Relaxed structures from a DFT study of the fcc Cu(111) / 7 atomic planes of Ta-terminated rock-salt TaN(111) / 4 atomic planes of hcp Ru(0001) / fcc Cu(111) junction

They can include metastable forms and reference structures, such as a clean host or a free molecule. Learned potentials proposed many of the starting structures, and made any amorphous part.

The stack (Cu130N27Ru48Ta36), relaxed in r2SCAN under constraints:
241
Lattice="9.2216 0 0 -4.6108 7.9861 0 0 0 51" pbc="T T F"
Cu 5.32 0.205 6.5
Cu 2.837 0.819 6.5
Cu 0.355 1.433 6.5
Cu 7.094 2.048 6.5
Cu 4.611 2.662 6.5
Cu 2.128 3.276 6.5
Cu -0.355 3.891 6.5
Cu 6.384 4.505 6.5
Cu 3.901 5.119 6.5
Cu 1.419 5.734 6.5
Cu -1.064 6.348 6.5
Cu -3.547 6.962 6.5
Cu 3.192 7.577 6.5
Cu 1.419 0.41 8.548
Cu 8.158 1.024 8.548
Cu 5.675 1.638 8.548
Cu 3.192 2.252 8.548
Cu 0.709 2.867 8.548
Cu -1.773 3.481 8.548
Cu 4.965 4.095 8.548
Cu 2.483 4.71 8.548
Cu 0 5.324 8.548
Cu -2.483 5.938 8.548
Cu 4.256 6.553 8.548
Cu 1.773 7.167 8.548
Cu -0.709 7.781 8.548
Cu 0.008 0.009 10.56
Cu 6.712 0.622 10.569
Cu 4.249 1.224 10.585
Cu 1.779 1.853 10.603
Cu -0.71 2.45 10.625
Cu 6.029 3.044 10.603
Cu 3.537 3.657 10.569
Cu 1.051 4.299 10.625
Cu -1.429 4.902 10.624
Cu 5.319 5.499 10.559
Cu 2.806 6.143 10.558
Cu 0.326 6.758 10.602
Cu -2.113 7.378 10.569
Cu 3.832 5.099 12.519
Cu -3.513 6.918 12.518
Cu 3.187 7.628 12.522
Cu 5.306 0.238 12.657
Cu 2.862 0.8 12.656
Cu 0.451 1.435 12.664
Cu 7.115 1.991 12.703
Cu 4.567 2.638 12.654
Cu 2.142 3.329 12.701
Cu -0.37 3.883 12.701
Cu 6.327 4.402 12.662
Cu 1.34 5.817 12.658
Cu -1.138 6.338 12.7
Cu 4.248 6.553 14.342
Cu 4.467 4.088 14.718
Cu 1.987 7.589 14.733
Cu -2.955 7.981 14.714
Cu 8.594 0.999 14.78
Cu 5.584 1.827 14.79
Cu 3.04 2.106 14.792
Cu 0.82 3.005 14.788
Cu -1.732 3.286 14.793
Cu 2.251 5.114 14.773
Cu -0.216 5.348 14.788
Cu -2.739 5.543 14.786
Cu -0.526 7.731 14.784
Ta 4.219 6.532 16.808
Ta 1.126 1.251 16.897
Ta -0.379 3.872 16.949
Ta 5.814 3.87 16.902
Ta 1.13 6.479 16.899
Ta 4.227 1.205 16.963
Ta 7.27 1.264 17.006
Ta 2.682 3.848 16.99
Ta -1.884 6.575 16.998
N 5.743 0.241 18.178
N 8.886 0.241 18.177
N 1.109 2.933 18.232
N 4.286 2.96 18.202
N -0.344 5.589 18.243
N 5.707 5.619 18.16
N 2.714 5.812 18.243
N 2.657 0.496 18.278
N 7.308 3.166 18.307
Ta -0.457 2.04 19.435
Ta 5.845 2.052 19.432
Ta 1.257 4.725 19.444
Ta 4.165 4.737 19.443
Ta -0.45 7.403 19.427
Ta -3.366 7.361 19.455
Ta 2.696 2.318 19.602
Ta -1.945 4.976 19.6
Ta 2.696 7.629 19.576
N 1.129 1.229 20.708
N 4.265 1.228 20.699
N -0.356 3.895 20.686
N 5.732 3.871 20.709
N 1.118 6.553 20.703
N 4.245 6.553 20.702
N 7.31 1.536 20.916
N 2.708 4.196 20.927
N -1.874 6.862 20.93
Ta 5.863 0.404 22.005
Ta 8.757 0.398 22.008
Ta 1.234 3.078 22.009
Ta 4.145 3.062 22.011
Ta -0.454 5.714 22.029
Ta 5.852 5.742 21.986
Ta 2.695 0.681 22.157
Ta -1.918 3.344 22.152
Ta 2.691 6.006 22.158
N -0.368 2.272 23.225
N 4.247 4.94 23.225
N -0.365 7.602 23.229
N 5.766 2.288 23.319
N 1.158 4.951 23.327
N -3.456 7.613 23.317
N 2.692 2.373 23.534
N -1.929 5.034 23.531
N 2.7 7.692 23.54
Ta 4.243 1.389 24.693
Ta 1.108 1.455 24.698
Ta 7.347 1.493 24.673
Ta -0.37 4.051 24.689
Ta 5.717 4.116 24.703
Ta 2.735 4.156 24.676
Ta 4.248 6.71 24.698
Ta -1.877 6.817 24.674
Ta 1.107 6.782 24.701
Ru 6.467 0.937 26.911
Ru 2.052 0.966 26.893
Ru -0.369 2.34 26.909
Ru 4.231 2.444 26.904
Ru 1.854 3.601 26.916
Ru 6.662 3.627 26.896
Ru 4.241 5.001 26.92
Ru -0.381 5.107 26.903
Ru -2.756 6.261 26.912
Ru 2.051 6.29 26.897
Ru -0.369 7.665 26.909
Ru 4.232 7.768 26.908
Ru 0.43 1.019 29.116
Ru 4.992 1.025 29.104
Ru 2.704 2.344 29.089
Ru 7.314 2.313 29.116
Ru 0.379 3.687 29.116
Ru 5.036 3.681 29.116
Ru -1.906 5.001 29.094
Ru 2.701 4.977 29.112
Ru 0.429 6.343 29.111
Ru 4.992 6.346 29.112
Ru -1.91 7.633 29.104
Ru 2.71 7.669 29.091
Ru 1.952 1.001 31.22
Ru 6.538 1.008 31.231
Ru -0.366 2.339 31.224
Ru 4.233 2.341 31.218
Ru 1.925 3.669 31.241
Ru 6.549 3.663 31.239
Ru -0.37 5.016 31.235
Ru 4.236 4.998 31.231
Ru -2.673 6.324 31.235
Ru 1.943 6.345 31.23
Ru -0.367 7.667 31.197
Ru 4.25 7.671 31.241
Ru 0.426 1.008 33.321
Ru 5.001 1.019 33.316
Ru 2.67 2.338 33.326
Ru 7.327 2.342 33.327
Ru 0.383 3.679 33.328
Ru 4.965 3.653 33.311
Ru -1.903 4.964 33.333
Ru 2.677 5.031 33.301
Ru 5.031 6.3 33.298
Ru 0.409 6.362 33.32
Ru -1.881 7.64 33.317
Ru 2.739 7.707 33.32
Cu -1.212 3.507 35.55
Cu -0.198 7.754 35.546
Cu 1.878 0.473 35.574
Cu 8.561 1.022 35.588
Cu 6.207 1.613 35.566
Cu 3.848 2.242 35.571
Cu 1.286 2.818 35.571
Cu 5.63 4.206 35.639
Cu 0.554 5.208 35.577
Cu -1.977 6.072 35.594
Cu 2.213 7.007 35.64
Cu 3.137 4.608 35.689
Cu 4.696 6.629 35.715
Cu 7.254 0.571 37.649
Cu 4.804 1.197 37.642
Cu 2.337 1.857 37.637
Cu -0.172 2.457 37.621
Cu 6.588 3.04 37.637
Cu -0.915 4.913 37.623
Cu -1.612 7.401 37.65
Cu 0.526 0.04 37.68
Cu 4.136 3.654 37.69
Cu 1.595 4.279 37.655
Cu 5.854 5.555 37.689
Cu 3.347 6.115 37.713
Cu 0.839 6.72 37.659
Cu 5.847 0.186 39.703
Cu 3.371 0.82 39.702
Cu 0.894 1.447 39.702
Cu 7.632 2.031 39.693
Cu 5.157 2.639 39.71
Cu 2.664 3.276 39.705
Cu 0.165 3.889 39.692
Cu -2.311 4.489 39.7
Cu 4.434 5.109 39.722
Cu 1.931 5.724 39.716
Cu -0.555 6.34 39.701
Cu -3.019 6.969 39.714
Cu 3.724 7.572 39.714
Cu 1.943 0.397 41.746
Cu -0.539 1.011 41.746
Cu 6.199 1.625 41.746
Cu 3.717 2.24 41.746
Cu 1.234 2.854 41.746
Cu -1.249 3.468 41.746
Cu 5.49 4.083 41.746
Cu 3.007 4.697 41.746
Cu 0.525 5.311 41.746
Cu -1.958 5.926 41.746
Cu 4.781 6.54 41.746
Cu 2.298 7.154 41.746
Cu -0.185 7.769 41.746
Cu 7.263 0.602 43.793
Cu 4.781 1.216 43.793
Cu 2.298 1.83 43.793
Cu -0.185 2.445 43.793
Cu 6.554 3.059 43.793
Cu 4.071 3.673 43.793
Cu 1.589 4.288 43.793
Cu -0.894 4.902 43.793
Cu 5.845 5.516 43.793
Cu 3.362 6.13 43.793
Cu 0.879 6.745 43.793
Cu -1.603 7.359 43.793
Cu -4.086 7.973 43.793

The stack (Cu130N27Ru48Ta36), relaxed in r2SCAN under constraints:
241
Lattice="9.2216 0 0 -4.6108 7.9861 0 0 0 51" pbc="T T F"
Cu 5.32 0.205 6.5
Cu 2.837 0.819 6.5
Cu 0.355 1.433 6.5
Cu 7.094 2.048 6.5
Cu 4.611 2.662 6.5
Cu 2.128 3.276 6.5
Cu -0.355 3.891 6.5
Cu 6.384 4.505 6.5
Cu 3.901 5.119 6.5
Cu 1.419 5.734 6.5
Cu -1.064 6.348 6.5
Cu -3.547 6.962 6.5
Cu 3.192 7.577 6.5
Cu 1.419 0.41 8.548
Cu 8.158 1.024 8.548
Cu 5.675 1.638 8.548
Cu 3.192 2.252 8.548
Cu 0.709 2.867 8.548
Cu -1.773 3.481 8.548
Cu 4.965 4.095 8.548
Cu 2.483 4.71 8.548
Cu 0 5.324 8.548
Cu -2.483 5.938 8.548
Cu 4.256 6.553 8.548
Cu 1.773 7.167 8.548
Cu -0.709 7.781 8.548
Cu 9.194 0.002 10.6
Cu 6.753 0.62 10.579
Cu 4.272 1.241 10.552
Cu 1.746 1.855 10.565
Cu -0.717 2.454 10.589
Cu 6.045 3.084 10.596
Cu 3.543 3.685 10.626
Cu 1.065 4.274 10.608
Cu -1.425 4.878 10.565
Cu 5.316 5.526 10.627
Cu 2.834 6.137 10.633
Cu 0.363 6.732 10.56
Cu -2.151 7.368 10.554
Cu 5.341 0.166 12.535
Cu 2.843 0.877 12.498
Cu -1.118 6.297 12.507
Cu 4.717 2.676 12.632
Cu -3.609 7.059 12.642
Cu 0.338 1.477 12.652
Cu 7.118 2.039 12.676
Cu 2.162 3.227 12.714
Cu -0.389 3.865 12.673
Cu 6.404 4.545 12.714
Cu 3.905 5.128 12.708
Cu 1.377 5.631 12.663
Cu 3.122 7.585 12.716
Cu -0.781 7.74 14.328
Cu 1.634 0.818 14.686
Cu 5.893 1.241 14.723
Cu 3.645 2.203 14.726
Cu -2.718 6.275 14.734
Cu 8.352 1.023 14.82
Cu 0.658 3.069 14.811
Cu -1.907 3.335 14.843
Cu 5.07 4.205 14.803
Cu 2.567 4.544 14.804
Cu -0.453 5.31 14.757
Cu 4.061 6.609 14.786
Cu 1.51 6.814 14.758
Ta -0.542 7.839 16.768
Ta 5.485 2.538 16.94
Ta 2.386 2.559 16.901
Ta 0.97 5.169 16.943
Ta -3.763 7.741 16.87
Ta 2.473 7.814 16.936
Ta -2.196 5.111 16.981
Ta 3.968 5.171 16.982
Ta -0.635 2.499 17.073
N -2.094 7.015 18.033
N 3.895 1.601 18.095
N 0.977 1.473 18.159
N 7.004 1.52 18.236
N -0.582 4.447 18.224
N 0.821 6.98 18.217
N 2.482 4.198 18.279
N 5.429 4.262 18.289
N 4.006 6.987 18.284
Ta 7.1 3.372 19.347
Ta 2.407 6.045 19.344
Ta 0.837 3.295 19.394
Ta 5.64 6.113 19.427
Ta 2.486 0.674 19.513
Ta 5.37 0.795 19.485
Ta 8.641 0.81 19.61
Ta 3.991 3.253 19.63
Ta -0.751 6.159 19.581
N 0.913 5.127 20.636
N 3.997 5.222 20.636
N -2.287 5.034 20.749
N 2.37 7.806 20.651
N 2.28 2.538 20.812
N 5.716 2.482 20.772
N -0.681 2.696 20.784
N -3.697 7.711 20.838
N -0.519 7.905 20.941
Ta 0.745 1.547 21.998
Ta 7.205 1.525 22.046
Ta 3.979 1.796 21.997
Ta 5.354 4.193 22.046
Ta -2.04 6.848 22.011
Ta 2.456 4.397 22.093
Ta -0.644 4.476 22.056
Ta 0.997 6.841 22.118
Ta 3.861 6.908 22.106
N 5.511 0.75 23.224
N 0.889 3.384 23.222
N 5.526 6.055 23.224
N 2.435 0.74 23.27
N 7.049 3.399 23.298
N 8.607 0.685 23.505
N 3.919 3.408 23.505
N -0.599 6.114 23.514
N 2.448 6.059 23.576
Ta -0.608 2.545 24.675
Ta 2.377 2.505 24.685
Ta 5.525 2.477 24.676
Ta 0.89 5.098 24.716
Ta -2.206 5.187 24.677
Ta 4.055 5.203 24.709
Ta -3.673 7.793 24.674
Ta -0.607 7.899 24.679
Ta 2.38 7.897 24.718
Ru 5.512 0.754 26.919
Ru 0.884 0.851 26.9
Ru 3.316 2.037 26.897
Ru 7.73 2.007 26.901
Ru 0.894 3.398 26.924
Ru 5.497 3.518 26.894
Ru -1.298 4.698 26.903
Ru 3.118 4.666 26.918
Ru 5.523 6.066 26.917
Ru 0.887 6.18 26.918
Ru -1.488 7.329 26.899
Ru 3.319 7.358 26.916
Ru 3.972 0.72 29.123
Ru 8.587 0.754 29.094
Ru 1.695 2.084 29.117
Ru 6.26 2.094 29.121
Ru -0.642 3.385 29.116
Ru 3.979 3.404 29.101
Ru 6.307 4.747 29.114
Ru 1.649 4.75 29.111
Ru 3.973 6.039 29.104
Ru -0.636 6.073 29.097
Ru -2.958 7.421 29.109
Ru 1.696 7.41 29.111
Ru 0.893 0.748 31.218
Ru 5.518 0.743 31.226
Ru 3.209 2.072 31.241
Ru 7.805 2.071 31.238
Ru 0.893 3.402 31.229
Ru 5.51 3.422 31.242
Ru -1.399 4.749 31.244
Ru 3.205 4.732 31.234
Ru 0.911 6.072 31.241
Ru 5.512 6.077 31.201
Ru -1.41 7.401 31.236
Ru 3.22 7.394 31.216
Ru 8.555 0.738 33.328
Ru 4 0.759 33.33
Ru 1.633 2.061 33.316
Ru 6.262 2.088 33.332
Ru -0.675 3.421 33.303
Ru 3.973 3.385 33.34
Ru 1.686 4.69 33.306
Ru 6.281 4.777 33.318
Ru -0.602 6.105 33.317
Ru 4.001 6.054 33.318
Ru -2.934 7.425 33.319
Ru 1.698 7.384 33.32
Cu 4.73 2.074 35.546
Cu 2.897 0.187 35.574
Cu 0.56 0.844 35.565
Cu 7.281 1.423 35.584
Cu 2.346 2.797 35.603
Cu 6.542 3.768 35.598
Cu 3.998 4.611 35.58
Cu -3.471 6.298 35.561
Cu 3.257 7.053 35.561
Cu 0.678 7.635 35.599
Cu -0.091 3.271 35.696
Cu 1.462 5.287 35.688
Cu -1.052 5.634 35.693
Cu 8.3 0.442 37.645
Cu 5.797 1.065 37.626
Cu 3.319 1.636 37.625
Cu 5.05 3.499 37.624
Cu 4.34 5.977 37.645
Cu -3.079 7.767 37.643
Cu 0.876 2.245 37.683
Cu -1.641 2.875 37.668
Cu 2.587 4.143 37.667
Cu 0.108 4.728 37.719
Cu -2.422 5.307 37.681
Cu 1.879 6.631 37.679
Cu -0.618 7.169 37.665
Cu 6.856 0.041 39.706
Cu 4.374 0.633 39.695
Cu 1.898 1.229 39.707
Cu -0.59 1.864 39.71
Cu 6.133 2.486 39.696
Cu 3.65 3.083 39.695
Cu 1.178 3.699 39.72
Cu -1.319 4.318 39.721
Cu 5.405 4.93 39.706
Cu 2.939 5.557 39.71
Cu 0.467 6.171 39.719
Cu -2.022 6.766 39.709
Cu 4.721 7.391 39.703
Cu 2.942 0.216 41.747
Cu 0.459 0.831 41.747
Cu 7.198 1.445 41.747
Cu 4.716 2.059 41.747
Cu 2.233 2.674 41.747
Cu -0.25 3.288 41.747
Cu 6.489 3.902 41.747
Cu 4.006 4.517 41.747
Cu 1.523 5.131 41.747
Cu -0.959 5.745 41.747
Cu -3.442 6.36 41.747
Cu 3.297 6.974 41.747
Cu 0.814 7.588 41.747
Cu 8.262 0.421 43.795
Cu 5.78 1.035 43.795
Cu 3.297 1.65 43.795
Cu 0.814 2.264 43.795
Cu 7.553 2.878 43.795
Cu 5.07 3.493 43.795
Cu 2.588 4.107 43.795
Cu 0.105 4.721 43.795
Cu -2.378 5.336 43.795
Cu 4.361 5.95 43.795
Cu 1.878 6.564 43.795
Cu -0.605 7.179 43.795
Cu -3.087 7.793 43.795

The stack (Cu129N27Ru48Ta36), relaxed in r2SCAN under constraints:
240
Lattice="9.2216 0 0 -4.6108 7.9861 0 0 0 51" pbc="T T F"
Cu 5.32 0.205 6.5
Cu 2.837 0.819 6.5
Cu 0.355 1.433 6.5
Cu 7.094 2.048 6.5
Cu 4.611 2.662 6.5
Cu 2.128 3.276 6.5
Cu -0.355 3.891 6.5
Cu 6.384 4.505 6.5
Cu 3.901 5.119 6.5
Cu 1.419 5.734 6.5
Cu -1.064 6.348 6.5
Cu -3.547 6.962 6.5
Cu 3.192 7.577 6.5
Cu 1.419 0.41 8.548
Cu 8.158 1.024 8.548
Cu 5.675 1.638 8.548
Cu 3.192 2.252 8.548
Cu 0.709 2.867 8.548
Cu -1.773 3.481 8.548
Cu 4.965 4.095 8.548
Cu 2.483 4.71 8.548
Cu 0 5.324 8.548
Cu -2.483 5.938 8.548
Cu 4.256 6.553 8.548
Cu 1.773 7.167 8.548
Cu -0.709 7.781 8.548
Cu 0.02 0.003 10.57
Cu 6.748 0.621 10.555
Cu 4.227 1.232 10.567
Cu 1.767 1.836 10.588
Cu -0.693 2.467 10.599
Cu 6.025 3.061 10.623
Cu 3.547 3.656 10.6
Cu 1.056 4.272 10.573
Cu -1.427 4.904 10.629
Cu 5.316 5.516 10.626
Cu 2.841 6.115 10.556
Cu 0.325 6.751 10.555
Cu -2.156 7.37 10.6
Cu 5.315 0.249 12.51
Cu 1.363 5.715 12.52
Cu 3.234 7.539 12.517
Cu 7.203 2.049 12.633
Cu 3.848 5.012 12.645
Cu -1.143 6.425 12.645
Cu 2.813 0.844 12.661
Cu 0.384 1.406 12.67
Cu 4.622 2.597 12.7
Cu 2.088 3.246 12.658
Cu -0.331 3.935 12.718
Cu 6.372 4.482 12.703
Cu -3.616 6.939 12.713
Cu 1.771 7.178 14.341
Cu 4.1 0.173 14.708
Cu 8.391 0.613 14.742
Cu 6.097 1.6 14.71
Cu 2.004 4.699 14.715
Cu -0.213 5.705 14.742
Cu 4.004 6.168 14.749
Cu 1.598 0.314 14.811
Cu 3.076 2.411 14.817
Cu 0.565 2.69 14.824
Cu -1.668 3.589 14.795
Cu 4.991 3.887 14.782
Cu -2.679 5.919 14.801
Ta 1.702 7.051 16.8
Ta 4.781 1.824 16.888
Ta 7.829 1.837 16.939
Ta 0.156 4.41 16.918
Ta 3.365 4.48 16.907
Ta -1.356 7.06 16.91
Ta 6.341 4.427 16.97
Ta 4.878 7.099 16.979
Ta 1.731 1.756 17.052
N 1.813 3.596 18.027
N 6.316 0.817 18.082
N 0.03 0.877 18.209
N 3.37 0.877 18.234
N -2.775 6.162 18.238
N 0.188 6.208 18.206
N 3.179 6.303 18.199
N 4.8 3.473 18.272
N -1.338 3.61 18.297
Ta 1.693 0.037 19.335
Ta 4.776 5.346 19.317
Ta 0.308 2.699 19.402
Ta 1.689 5.212 19.434
Ta 6.4 2.536 19.453
Ta 0.301 7.981 19.513
Ta 7.759 0.063 19.595
Ta 3.158 2.691 19.561
Ta -1.319 5.382 19.683
N 4.795 1.791 20.73
N 6.213 4.354 20.693
N 3.334 4.586 20.733
N 4.84 7.058 20.682
N -1.379 7.323 20.719
N 1.612 1.642 20.776
N 7.987 1.946 20.759
N 0.241 4.326 20.814
N 1.674 6.915 20.798
Ta 6.409 0.841 21.944
Ta 1.857 3.486 21.989
Ta -2.765 6.16 21.977
Ta 0.032 6.166 21.988
Ta 0.035 0.802 22.053
Ta 3.232 1.037 22.101
Ta 4.667 3.499 22.087
Ta -1.408 3.669 22.089
Ta 3.269 6.354 22.099
N 4.802 0.01 23.192
N 0.186 2.676 23.204
N 4.817 5.345 23.209
N 1.696 0.003 23.303
N 6.3 2.644 23.309
N 1.69 5.327 23.285
N 7.796 0.045 23.499
N 3.22 2.691 23.536
N -1.362 5.355 23.487
Ta 6.257 4.469 24.649
Ta -1.338 7.156 24.648
Ta 4.777 1.733 24.655
Ta 1.631 1.798 24.673
Ta 7.885 1.835 24.666
Ta 0.174 4.395 24.669
Ta 3.267 4.498 24.655
Ta 1.637 7.118 24.662
Ta 4.769 7.067 24.652
Ru 4.773 0.02 26.887
Ru 0.152 0.128 26.879
Ru 2.579 1.312 26.874
Ru 6.995 1.285 26.886
Ru 0.163 2.685 26.889
Ru 4.763 2.79 26.879
Ru 2.388 3.949 26.89
Ru -2.03 3.974 26.872
Ru 4.776 5.347 26.882
Ru 0.15 5.453 26.878
Ru -2.226 6.607 26.879
Ru 2.582 6.637 26.857
Ru 7.848 0.022 29.06
Ru 0.958 1.363 29.083
Ru 5.52 1.366 29.08
Ru -1.378 2.66 29.082
Ru 3.238 2.686 29.06
Ru 0.911 4.033 29.086
Ru 5.57 4.024 29.082
Ru -1.374 5.347 29.062
Ru 3.235 5.319 29.079
Ru -3.7 6.691 29.079
Ru 0.956 6.684 29.082
Ru -1.379 7.981 29.082
Ru 0.161 0.029 31.195
Ru 4.77 0.018 31.19
Ru 7.072 1.346 31.199
Ru 2.473 1.353 31.204
Ru 0.162 2.687 31.193
Ru 4.773 2.689 31.203
Ru -2.135 4.012 31.213
Ru 2.464 4.011 31.207
Ru 4.777 5.343 31.189
Ru 0.161 5.353 31.214
Ru -2.15 6.671 31.213
Ru 2.475 6.674 31.194
Ru 3.227 0.029 33.295
Ru 7.848 0.019 33.291
Ru 5.546 1.331 33.283
Ru 0.914 1.357 33.286
Ru -1.373 2.679 33.297
Ru 3.24 2.685 33.296
Ru 0.943 4.018 33.3
Ru 5.542 4.004 33.299
Ru -1.376 5.346 33.312
Ru 3.253 5.359 33.284
Ru -3.684 6.679 33.291
Ru 0.934 6.675 33.295
Cu 2.342 1.45 35.424
Cu 4.812 2.533 35.423
Cu 2.62 4.1 35.437
Cu 0.117 0.085 35.463
Cu 7.043 1.264 35.463
Cu 0.159 2.793 35.46
Cu -2.11 3.957 35.464
Cu 4.883 5.32 35.457
Cu 0.172 5.377 35.464
Cu -2.215 6.688 35.46
Cu 2.522 6.664 35.462
Cu 0.054 7.919 35.452
Cu -0.415 4.208 37.539
Cu 6.326 4.928 37.549
Cu 1.37 6.076 37.55
Cu -0.998 6.707 37.547
Cu 3.178 7.945 37.523
Cu 5.387 0.668 37.579
Cu 0.357 1.68 37.562
Cu 7.056 2.484 37.553
Cu 2.008 3.527 37.62
Cu 3.761 5.496 37.556
Cu -3.527 7.287 37.551
Cu 2.925 1.13 37.655
Cu 4.522 3.132 37.654
Cu 3.918 0.139 39.641
Cu 1.399 0.762 39.626
Cu 8.111 1.387 39.599
Cu 5.646 2.025 39.632
Cu 0.643 3.205 39.63
Cu -1.818 3.862 39.615
Cu 4.933 4.504 39.635
Cu 2.44 5.056 39.618
Cu -0.021 5.665 39.613
Cu -2.486 6.316 39.613
Cu 4.231 6.927 39.598
Cu 1.76 7.519 39.603
Cu 3.155 2.612 39.658
Cu -0.034 0.36 41.66
Cu 6.705 0.974 41.66
Cu 4.223 1.589 41.66
Cu 1.74 2.203 41.66
Cu -0.743 2.817 41.66
Cu 5.996 3.432 41.66
Cu 3.513 4.046 41.66
Cu 1.031 4.66 41.66
Cu -1.452 5.275 41.66
Cu 5.287 5.889 41.66
Cu 2.804 6.503 41.66
Cu 0.321 7.117 41.66
Cu -2.162 7.732 41.66
Cu 5.287 0.565 43.708
Cu 2.804 1.179 43.708
Cu 0.321 1.793 43.708
Cu 7.06 2.408 43.708
Cu 4.577 3.022 43.708
Cu 2.095 3.636 43.708
Cu -0.388 4.251 43.708
Cu 6.351 4.865 43.708
Cu 3.868 5.479 43.708
Cu 1.385 6.094 43.708
Cu -1.098 6.708 43.708
Cu -3.58 7.322 43.708
Cu 3.159 7.937 43.708
